Computed properties of Ti4Sn2CP (P-6m2)

This crystal was derived from Ti2SnN (P63/mmc; itself a constructed crystal) by replacing N by P, then making a 2 + 2 superlattice of P and C (0001) planes (on the ordered crystal's own axes).

How was it computed?
The geometry is from r2SCAN (VASP, 520 eV cutoff) under symmetry constraints. Single-point runs followed with LDA (GPAW). Values from PBEsol (VASP) and the machine-learned potential PET-OMat-S follow a separate relaxation.

Computing times, on virtual CPUs of a shared Intel Xeon server
Method | k-points | One run
r2SCAN (VASP) | 12×12×2 | not given
r2SCAN (GPAW) | 12×12×2 | 10 min on 8 CPUs
PBEsol (VASP) | 12×12×2 | not given
LDA (GPAW) | 12×12×2 | 8.1 min on 4 CPUs
OFR2 (VASP) | 12×12×2 | not given
PET-OMat-S | n/a | under 1 s on 1 CPU
One run is the wall time to compute the 16-atom cell from scratch, at fixed geometry with those k-points, plus any analysis of its bands, orbitals and charges, which differs between methods.

The formation energy's elemental references include diamond-cubic C and orthorhombic P. The density of states is a broadened average over interpolated bands, and can be 20% or more from the value at the Fermi level itself.

Where are the atoms?
The crystal is hexagonal, P-6m2 (No. 187), with a = 3.280 Å, c = 28.091 Å. Its sites are C 2g (0, 0, 0.1199); P 2g (0, 0, 0.3701); Ti 2i (2/3, 1/3, 0.1586), 2i (2/3, 1/3, 0.3191), 2h (1/3, 2/3, 0.0815), 2h (1/3, 2/3, 0.4213); Sn 1e (2/3, 1/3, 0), 1f (2/3, 1/3, 1/2), 2h (1/3, 2/3, 0.2399).

What is known of its stability?
At 0 K, PET-OMat-S finds no imaginary vibration in a supercell of 64 atoms.

What does the calculation predict?
Property | r2SCAN | PBEsol | PET-OMat-S | LDA
Formation energy (eV/atom) | −0.794 | −0.807 | −0.750 | n/a
Volume per atom (Å³) | 16.36 | 15.93 | 16.52 | n/a
Bulk modulus (GPa) | n/a | n/a | 120 | n/a
Density of states within 0.4 eV of E_F (states/eV per atom) | 0.57 | 0.58 | n/a | 0.62

It has no band gap in r2SCAN, and the states at the Fermi level are mainly Ti d.